Relaxed crystal structures

VO(PO4) (P42/mbc), relaxed in r2SCAN:
{"group": "P4_2/mbc", "cell": {"a": 9.096, "c": 8.649}, "sites": [["V", "8h", 0.0919, 0.2492, 0], ["P", "4b", 0, 0, 0.25], ["P", "4d", 0, 0.5, 0.25], ["O", "8h", 0.2527, 0.3092, 0], ["O", "16i", 0.0043, 0.6378, 0.149], ["O", "16i", 0.0967, 0.0992, 0.1495]]}

ScVO4 (I41/a), relaxed in r2SCAN:
{"group": "I4_1/a", "origin": 2, "cell": {"a": 4.851, "c": 10.619}, "sites": [["V", "4a", 0, 0.25, 0.125], ["Sc", "4b", 0, 0.25, 0.625], ["O", "16f", 0.1618, -0.0111, 0.2072]]}

Zn3V2O8 (P4332), relaxed in r2SCAN:
{"group": "P4_332", "cell": {"a": 8.322}, "sites": [["Zn", "12d", 0.125, 0.3598, 0.8902], ["V", "8c", -0.0086, -0.0086, -0.0086], ["O", "8c", 0.3815, 0.3815, 0.3815], ["O", "24e", 0.1313, 0.1461, 0.3742]]}

Zn3V2O8 (P21/c), relaxed in r2SCAN:
{"group": "P2_1/n", "cell": {"a": 7.787, "b": 8.522, "c": 5.293, "beta": 99}, "sites": [["Zn", "4e", 0.619, 0.1303, 0.0849], ["Zn", "2d", 0, 0, 0.5], ["V", "4e", 0.1925, 0.1946, 0.0518], ["O", "4e", 0.0407, 0.1182, 0.8277], ["O", "4e", 0.1152, 0.2025, 0.3418], ["O", "4e", 0.2522, 0.3715, 0.9275], ["O", "4e", 0.3705, 0.0721, 0.0891]]}

Zn3V2O8 (P-1), relaxed in r2SCAN:
{"group": "P-1", "cell": {"a": 5.249, "b": 5.274, "c": 6.722, "alpha": 69.66, "beta": 87.69, "gamma": 67.19}, "sites": [["Zn", "1a", 0, 0, 0], ["Zn", "2i", 0.2762, 0.2318, 0.3124], ["V", "2i", 0.3649, 0.3612, 0.7814], ["O", "2i", 0.1198, 0.6982, 0.6633], ["O", "2i", 0.6772, 0.3875, 0.8287], ["O", "2i", 0.2371, 0.1986, 0.0132], ["O", "2i", 0.3997, 0.1657, 0.616]]}
